Relaxed structures: amorphous Si60Li20P20 oxide

A learned potential made each cell by melting and quenching, and DFT then relaxed it at 0 K.

A cell of the glass, with its volume free (Li7O63P7Si21), relaxed in r2SCAN+rVV10:
98
Lattice="10.9266 0 0 0 10.9266 0 0 0 10.9266" pbc="T T T"
P 4.433 10.504 0.036
O 2.799 10.611 0.049
O 2.367 2.147 0.231
Si 2.879 3.735 0.202
Si 5.711 3.185 0.297
O 9.119 4.158 0.302
P 2.044 0.786 0.927
O 6.532 4.444 0.926
O 0.615 0.505 1.035
Si 8.045 4.801 1.333
O 8.302 6.407 1.313
O 5.266 2.206 1.461
O 4.847 10.721 1.479
O 2.975 4.263 1.696
O 2.773 0.774 2.289
Si 4.457 1.259 2.54
O 10.679 6.693 2.548
Si 9.097 7.15 2.514
O 8.964 8.718 2.647
O 8.368 4.213 2.843
O 2.361 7.113 3.112
O 0.425 9.107 3.146
Si 3.102 3.923 3.266
Si 0.843 7.553 3.411
O 3.847 2.547 3.454
O 4.809 7.908 3.621
O 9.31 0.04 3.675
O 5.415 0.696 3.738
O 1.587 3.917 3.845
Li 1.249 10.913 3.82
O 3.957 5.177 3.865
O 8.419 6.422 3.855
Si 3.686 6.75 3.98
Si 9.808 9.453 3.972
O 7.696 1.956 4.227
O 10.447 2.257 4.249
P 8.629 4.942 4.22
O 10.144 4.788 4.509
Si 9.157 1.346 4.587
Si 0.306 3.584 4.739
Si 6.257 1.515 4.837
O 0.693 7.369 5.034
O 8.887 8.554 5.073
O 2.354 0.375 5.238
Si 4.902 8.374 5.212
O 10.843 9.891 5.327
O 5.533 2.842 5.434
O 7.805 4.532 5.359
O 3.835 7.139 5.616
O 6.399 8.283 5.705
O 4.262 9.784 5.652
O 6.548 0.496 6.087
Si 0.582 8.629 6.078
O 9.11 1.078 6.211
O 0.677 3.491 6.285
O 3.296 3.452 6.331
Si 7.889 8.436 6.3
P 2.944 10.41 6.266
O 2.065 9.128 6.555
P 4.822 3.347 6.737
Li 7.042 5.335 6.841
Si 7.896 0.341 6.977
O 5.29 4.743 7.051
Si 1.945 3.511 7.302
O 7.961 7.158 7.335
O 8.165 9.718 7.258
Li 3.895 6.117 7.419
O 10.752 8.07 7.371
O 3.231 0.079 7.614
O 5.002 2.32 7.804
O 2.013 5.097 7.875
Li 5.208 0.3 8
O 5.568 9.393 8.207
O 7.513 1.013 8.403
O 1.888 2.411 8.424
Li 1.383 0.364 8.547
Li 3.588 1.692 8.844
O 8.83 2.984 8.934
O 4.437 7.194 8.87
Si 8.067 7.13 8.983
Si 10.89 8.307 8.987
O 10.613 4.889 9.076
Si 1.174 5.533 9.211
O 8.061 5.508 9.228
P 5.332 8.324 9.197
O 0.295 9.801 9.378
O 1.027 7.119 9.457
O 9.402 7.815 9.549
P 8.026 1.818 9.617
Si 9.203 4.422 9.628
O 6.747 7.77 9.695
O 4.864 0.57 9.951
O 6.776 2.506 10.192
O 4.364 3.676 10.447
O 1.889 4.761 10.429
O 8.804 1.009 10.556
O 4.759 9.023 10.589
Li 10.246 10.715 10.78

A cell of the glass, with its volume free (Li7O63P7Si21), relaxed in r2SCAN+rVV10:
98
Lattice="10.851 0 0 0 10.851 0 0 0 10.851" pbc="T T T"
O 4.575 6.953 0.224
O 4.548 3.737 0.294
Si 1.298 7.824 0.293
Si 6.194 0.946 0.403
O 0.14 8.964 0.725
O 8.566 9.176 0.744
O 0.28 4.666 0.909
Si 6.955 8.924 0.918
Li 1.345 3.042 1.011
O 6.133 10.32 1.111
O 2.648 10.49 1.117
Si 6.016 3.768 1.164
O 6.474 2.18 1.384
O 6.65 5.204 1.605
O 1.9 7.161 1.565
Li 3.726 7.253 1.913
P 2.38 0.658 2.134
O 3.589 1.789 2.073
O 6.87 7.848 2.094
O 1.11 1.456 2.188
O 2.525 4.097 2.25
Li 1.261 5.508 2.344
O 8.78 0.383 2.749
O 5.028 3.709 2.673
Si 6.774 6.333 2.745
Li 10.074 2.041 2.842
P 3.594 3.216 2.763
O 9.025 3.573 2.9
O 2.741 0.088 3.578
O 5.369 6.422 3.571
O 8.064 6.009 3.66
O 3.763 8.366 3.79
Si 8.996 4.668 3.995
P 8.994 0.302 4.207
O 3.288 2.903 4.257
O 10.546 5.28 4.295
Si 2.849 9.568 4.416
O 9.563 9.677 4.559
Si 4.978 7.579 4.666
O 1.337 9.139 4.762
O 9.821 1.342 4.861
O 7.574 0.114 4.982
O 5.65 1.933 5.047
O 6.195 8.376 5.24
Li 7.868 8.952 5.349
Si 4.235 2.537 5.504
O 8.476 4.231 5.524
O 1.843 6.261 5.544
Si 10.766 9.07 5.493
Si 0.224 6.098 5.575
O 10.339 7.522 5.623
O 3.661 9.871 5.769
Si 6.663 1.031 5.962
O 4.289 6.865 5.963
O 4.32 3.895 6.385
O 3.492 1.491 6.495
Si 2.895 6.695 6.707
O 7.577 2.044 6.805
Si 8.548 3.334 6.841
Si 4.058 0.041 6.931
O 5.698 0.161 6.968
O 10.82 5.376 7.002
O 10.736 9.732 6.972
Li 6.482 8.211 7.18
O 8.155 9.075 7.248
O 10.066 2.956 7.324
O 1.83 3.389 7.392
O 2.393 8.025 7.476
Si 3.301 4.006 7.644
Si 0.369 3.994 7.721
O 3.077 5.583 7.9
Si 9.39 9.773 7.904
O 7.946 4.156 8.163
O 3.335 10.382 8.286
O 9.228 0.482 8.363
Si 3.061 8.836 8.722
O 4.219 3.265 8.798
Li 5.974 4.504 8.752
O 4.589 8.287 8.912
O 5.976 6.294 8.974
O 0.468 4.393 9.309
O 9.786 9.06 9.4
Si 8.895 1.102 9.798
Si 8.278 3.994 9.762
P 5.388 7.312 9.888
O 9.194 2.663 10
O 2.162 8.576 10.008
O 7.364 0.764 10.141
P 3.933 2.65 10.249
O 9.201 5.274 10.236
O 4.844 1.376 10.346
O 0.369 6.709 10.264
O 6.569 8.279 10.328
O 2.492 2.445 10.409
O 6.857 3.88 10.45
P 10.748 5.256 10.466
O 9.902 0.262 10.835
P 9.82 9.574 10.846

A cell of the glass, with its volume free (Li7O63P7Si21), relaxed in r2SCAN+rVV10:
98
Lattice="10.8671 0 0 0 10.8671 0 0 0 10.8671" pbc="T T T"
O 6.048 0.634 0.047
O 5.864 3.18 0.008
O 1.612 0.791 0.057
O 7.702 7.706 0.268
Si 5.637 4.67 0.622
O 9.3 0.735 0.71
Si 1.278 6.032 0.665
O 1.497 4.446 0.864
O 8.794 4.489 0.919
Si 6.083 1.933 1.033
Si 2.871 3.645 1.06
O 4.094 4.704 1.152
Li 10.306 9.349 1.357
O 1.318 9.43 1.494
O 7.471 2.23 1.843
P 7.678 8.12 1.801
Li 1.184 0.524 1.917
O 6.594 4.712 1.908
O 8.572 9.306 1.937
O 1.353 6.854 2.038
O 6.175 8.632 1.964
O 4.997 1.779 2.245
Si 8.052 3.763 2.212
O 3.624 8.221 2.348
Li 8.407 0.295 2.414
O 2.645 2.753 2.396
Si 1.98 8.335 2.433
O 9.691 3.302 2.716
O 7.978 6.966 2.674
Si 5.022 8.488 3.098
Si 3.853 2.201 3.327
O 0.172 1.264 3.378
Li 6.792 5.819 3.492
P 10.268 2.43 3.831
O 7.604 4.039 3.854
O 1.568 8.698 3.943
O 5.562 7.256 4.064
O 4.929 9.772 4.074
O 3.347 0.925 4.178
O 7.697 10.554 4.343
O 4.265 3.385 4.359
O 9.005 2.003 4.685
O 0.164 3.386 4.846
Si 4.068 10.666 5.117
Si 7.959 3.194 5.175
O 3.306 7.376 5.22
O 9.244 8.669 5.297
Si 4.809 6.99 5.504
Si 2.017 8.486 5.484
P 8.235 9.902 5.525
Si 4.089 4.137 5.795
O 5.1 5.418 5.804
O 6.767 2.481 5.938
O 2.608 4.74 6.029
O 3.075 9.729 5.98
O 8.822 4.177 6.136
O 0.719 9.556 6.124
O 5.007 0.561 6.2
O 1.181 7.214 6.177
Si 10.392 3.816 6.322
O 9.353 10.623 6.432
P 10.191 9.212 6.539
O 7.213 9.463 6.588
O 5.32 7.9 6.719
Si 1.669 5.823 6.806
Si 5.605 1.893 6.903
O 4.487 3.076 6.965
O 0.284 5.024 7.037
O 10.476 2.533 7.279
O 9.874 8.446 7.739
Si 6.312 8.662 7.709
O 2.413 6.157 8.223
O 6.256 1.519 8.34
Li 3.695 9.852 8.404
O 7.031 7.579 8.623
O 5.75 9.87 8.666
Si 10.765 2.426 8.851
O 1.517 2.373 8.984
O 3.389 0.694 9.112
O 3.917 8.014 9.065
O 10.149 0.991 9.233
P 2.599 7.363 9.24
O 1.447 8.332 9.191
Si 6.479 0.292 9.381
Li 10.454 7.999 9.389
O 8.496 5.729 9.536
O 8.045 10.711 9.498
O 10.168 3.668 9.68
P 2.458 1.521 9.924
Si 7.257 6.692 9.94
P 9.415 0.068 10.26
O 10.15 9.622 10.315
O 5.961 5.828 10.404
Si 9.558 4.939 10.474
Li 1.272 9.788 10.507
O 2.503 6.587 10.603
O 3.231 2.669 10.674
O 10.708 6.107 10.753

A cell of the glass, with its volume free (Li7O63P7Si21), relaxed in r2SCAN+rVV10:
98
Lattice="11.2398 0 0 0 11.2398 0 0 0 11.2398" pbc="T T T"
Si 10.146 10.285 0.334
Si 5.748 11.087 0.382
Li 0.784 1.353 0.622
Si 6.507 8.325 0.563
O 2.915 6.61 0.712
P 9.308 7.513 0.974
O 6.593 9.877 1.032
O 10.685 0.238 1.138
O 7.715 7.424 1.135
O 5.144 7.772 1.223
O 9.516 9.062 1.184
O 9.422 3.506 1.302
O 5.554 0.98 1.527
Si 3.635 7.632 1.737
O 2.716 8.988 1.653
O 9.96 6.827 2.116
O 1.947 0.348 2.432
Li 9.745 4.903 2.387
Si 2.672 10.155 2.747
Si 4.913 0.81 2.994
O 4.215 10.575 3.107
O 3.801 1.957 3.275
O 3.658 7.162 3.289
O 1.227 2.728 3.439
O 8.275 5.372 3.506
Si 2.255 1.522 3.565
O 10.92 4.967 3.833
O 5.937 6.13 3.831
Li 9.823 6.515 4.029
O 1.998 9.564 4.121
O 6.012 0.85 4.163
Si 0.731 3.986 4.385
P 7.154 5.387 4.432
Si 4.687 6.929 4.529
O 6.681 3.93 4.819
O 2.083 4.675 4.923
O 2.223 0.778 5.028
Li 0.717 7.983 4.963
O 8.163 0.075 5.167
O 5.181 8.338 5.167
P 6.794 0.441 5.438
O 10.165 7.743 5.545
Si 2.17 10.462 5.491
O 8.886 2.849 5.733
O 0.124 3.156 5.747
O 4.15 5.961 5.691
O 7.473 6.121 5.752
Si 2.557 5.751 6.037
O 1.89 7.182 6.111
Si 7.312 3.209 6.16
O 5.949 10.648 6.246
O 10.423 0.968 6.345
O 3.449 9.961 6.314
O 0.83 10.153 6.322
O 6.574 1.751 6.351
P 10.202 2.47 6.421
Si 4.945 9.355 6.409
P 9.81 8.152 6.956
O 9.578 9.748 6.987
Si 10.79 10.8 7.093
O 7.23 4.213 7.369
O 2.386 4.938 7.446
Si 7.793 5.941 7.4
O 8.443 7.606 7.404
Li 1.612 8.081 7.766
O 5.222 8.649 7.831
O 10.143 2.875 7.884
O 9.291 5.395 7.851
O 10.927 7.943 7.961
Li 5.977 0.982 8.316
O 6.545 6.375 8.36
O 8.141 0.98 8.579
O 0.076 11.176 8.562
O 4.23 0.557 8.651
Si 9.985 4.285 8.752
Si 1.747 5.173 8.883
Si 5.703 7.584 8.977
O 0.254 4.706 9.053
O 2.392 9.762 9.14
O 1.811 6.795 9.397
O 4.403 6.959 9.718
Si 1.041 10.543 9.701
Si 3.4 11.043 9.722
Li 11.066 7.638 9.798
P 8.145 0.675 10.022
O 2.835 4.75 10.042
O 9.136 3.973 10.08
O 6.478 8.346 10.179
O 6.626 0.45 10.385
O 1.978 0.458 10.419
Si 3.099 6.338 10.383
O 8.936 10.663 10.442
O 0.099 9.589 10.607
O 10.988 2.474 10.762
O 9.686 7.094 10.838
O 8.52 1.805 11.014
O 4.33 10.593 11.019
P 9.656 2.955 11.207

A cell of the glass, with its volume free (Li7O63P7Si21), relaxed in r2SCAN+rVV10:
98
Lattice="11.1303 0 0 0 11.1303 0 0 0 11.1303" pbc="T T T"
O 5.455 0.077 0.085
O 4.05 2.695 0.163
O 10.323 5.494 0.264
Si 0.103 1.764 0.529
Li 7.467 5.394 0.591
O 4.186 8.99 0.565
Si 3.11 1.504 0.681
Si 6.687 0.806 0.826
O 1.632 2.172 0.821
Si 5.325 3.55 0.756
O 6.864 8.776 0.802
O 9.453 8.824 0.806
O 6.396 2.357 1.166
P 9.99 5.518 1.826
O 10.545 1.384 1.934
O 3.638 0.887 2.111
O 4.875 4.288 2.135
O 8.628 5.031 2.079
Si 4.156 8.479 2.106
O 3.978 6.872 2.239
O 7.039 11.035 2.159
O 0.017 4.63 2.313
Si 6.904 9.406 2.278
O 10.259 6.939 2.369
Si 9.634 8.49 2.374
O 2.996 9.387 2.804
O 5.511 8.912 2.95
Si 4.095 5.401 3.018
O 2.574 4.74 3.093
O 8.161 8.709 3.058
Si 2.96 10.965 3.146
O 1.425 0.252 3.201
O 10.643 9.332 3.308
Si 0.199 1.282 3.353
Si 1.108 4.255 3.472
O 0.877 2.688 3.767
O 10.319 0.591 4.418
O 4.823 5.508 4.428
O 3.815 0.003 4.531
Si 10.599 10.138 4.742
O 0.606 5.016 4.766
Li 6.132 6.83 5.067
Li 4.785 3.824 5.266
O 10.653 7.253 5.448
O 0.91 10.112 5.473
O 7.993 7.161 5.693
O 9.461 9.505 5.723
O 4.325 2.112 5.834
Si 0.704 6.229 5.78
O 2.183 6.887 5.763
P 3.989 0.674 5.911
Si 9.3 7.914 6.096
O 5.077 10.949 6.607
O 2.653 0.46 6.669
Li 8.029 5.594 6.755
O 4.633 7.142 6.821
O 2.981 9.169 6.904
Si 1.632 10.128 6.929
Si 3.05 7.556 6.955
O 9.36 4.414 7.127
O 0.48 5.531 7.233
O 0.367 3.023 7.421
O 0.704 8.705 7.465
Li 1.587 1.76 7.557
P 10.743 4.28 7.63
O 6.237 8.769 7.644
O 6.683 6.222 7.829
O 9.61 7.765 7.807
P 5.689 7.319 8.03
Si 5.638 10.26 7.989
O 0.848 11.126 8.062
O 2.574 6.879 8.344
O 6.803 0.146 8.444
P 10.878 8.244 8.539
O 9.385 0.411 8.734
O 4.509 10.099 9.111
O 10.788 4.567 9.226
Si 10.834 11.013 9.199
O 0.384 7.161 9.428
O 5.058 7.33 9.368
O 10.605 9.414 9.482
Si 8.021 11.049 9.484
Li 7.089 5.506 9.57
P 2.048 7.368 9.754
O 8.053 9.462 9.771
O 2.208 8.829 9.916
O 8.436 4.233 10.182
P 9.873 4.311 10.432
O 0.095 0.587 10.574
O 8.051 6.867 10.601
Li 4.419 6.114 10.676
Si 4.207 10.276 10.695
O 2.971 0.215 10.829
O 2.453 6.37 10.762
O 7.913 0.748 10.873
O 5.812 4.716 10.921
Si 8.13 8.378 10.985
O 10.412 3.028 11.082

A cell of the glass, with its volume free (Li7O63P7Si21), relaxed in r2SCAN+rVV10:
98
Lattice="11.1375 0 0 0 11.1375 0 0 0 11.1375" pbc="T T T"
P 8.574 0.073 0.018
O 4.462 3.945 0.014
O 7.565 1.25 0.249
Si 3.909 2.427 0.207
Si 5.835 4.709 0.419
O 9.923 0.724 0.488
O 8.253 9.983 0.738
O 5.08 1.533 0.859
O 1.866 8.52 0.895
Li 6.634 8.82 0.894
O 10.901 3.11 1.101
O 1.925 5.072 1.114
O 2.599 2.487 1.165
O 6.736 3.587 1.21
O 5.582 6.054 1.228
Si 6.569 1.982 1.294
O 9.507 7.025 1.421
Si 2.335 3.822 2.05
Si 2.058 7.792 2.333
O 3.46 7.018 2.468
P 10.746 3.466 2.633
Si 5.09 6.825 2.605
O 10.211 4.889 2.709
O 0.695 6.979 2.7
O 6.917 1.487 2.802
O 3.698 4.022 2.84
Si 10.224 6.579 2.831
O 5.911 8.173 2.787
O 1.108 3.525 3.092
O 11.04 10.026 3.18
Li 10.063 0.516 3.302
O 9.964 2.436 3.316
O 2.206 9.039 3.429
O 5.37 5.701 3.781
Li 5.524 9.734 3.949
O 4.932 0.585 4.053
P 6.031 1.559 4.118
Si 4.618 4.327 4.129
O 9.387 7.025 4.078
P 0.908 9.542 4.13
Li 7.53 7.916 4.198
O 5.68 3.061 4.265
O 9.303 0.243 4.905
O 7.197 9.946 4.86
O 0.498 8.431 5.101
O 1.446 10.679 5.092
O 7.047 1.305 5.278
O 3.735 4.328 5.435
P 7.977 11.076 5.441
O 2.094 6.43 5.554
O 6.531 7.34 5.792
Li 9.694 7.062 5.953
O 0.487 1.454 6.093
O 1.199 4.104 6.063
Si 2.557 5.05 6.318
Si 1.25 7.566 6.349
P 0.816 -0.001 6.483
Si 0.639 2.878 6.896
O 2.37 8.55 7.031
O 10.866 10.315 7.03
O 8.056 10.984 7.007
P 7.027 7.762 7.117
O 0.034 7.168 7.255
O 8.512 7.955 7.254
O 2.04 11.095 7.448
O 10.329 3.135 7.552
O 6.228 8.959 7.692
O 3.086 5.289 7.769
O 1.79 2.476 7.934
Li 10.156 8.678 7.868
O 7.912 2.148 8.239
O 6.628 6.591 8.194
Si 2.567 9.684 8.152
Li 4.647 5.906 8.332
Si 7.67 0.561 8.399
O 8.491 4.719 8.449
Si 9.08 3.23 8.553
O 4.059 9.941 8.572
O 6.211 0.136 8.876
Si 5.597 9.731 9.026
Si 7.624 5.823 9.241
Si 1.916 2.518 9.502
O 1.709 9.35 9.483
O 8.706 11.129 9.595
O 3.359 1.913 9.923
O 1.648 4.042 9.928
O 9.559 2.898 10.067
O 8.575 6.787 10.107
O 0.743 1.631 10.209
O 6.554 5.05 10.162
O 1.924 6.736 10.181
O 5.854 9.014 10.381
O 10.817 8.149 10.507
Si 1.317 8.214 10.541
Si 1.317 5.351 10.762
O 10.841 5.559 10.827
Si 10.582 2.106 11.011
Si 9.912 6.888 11.009
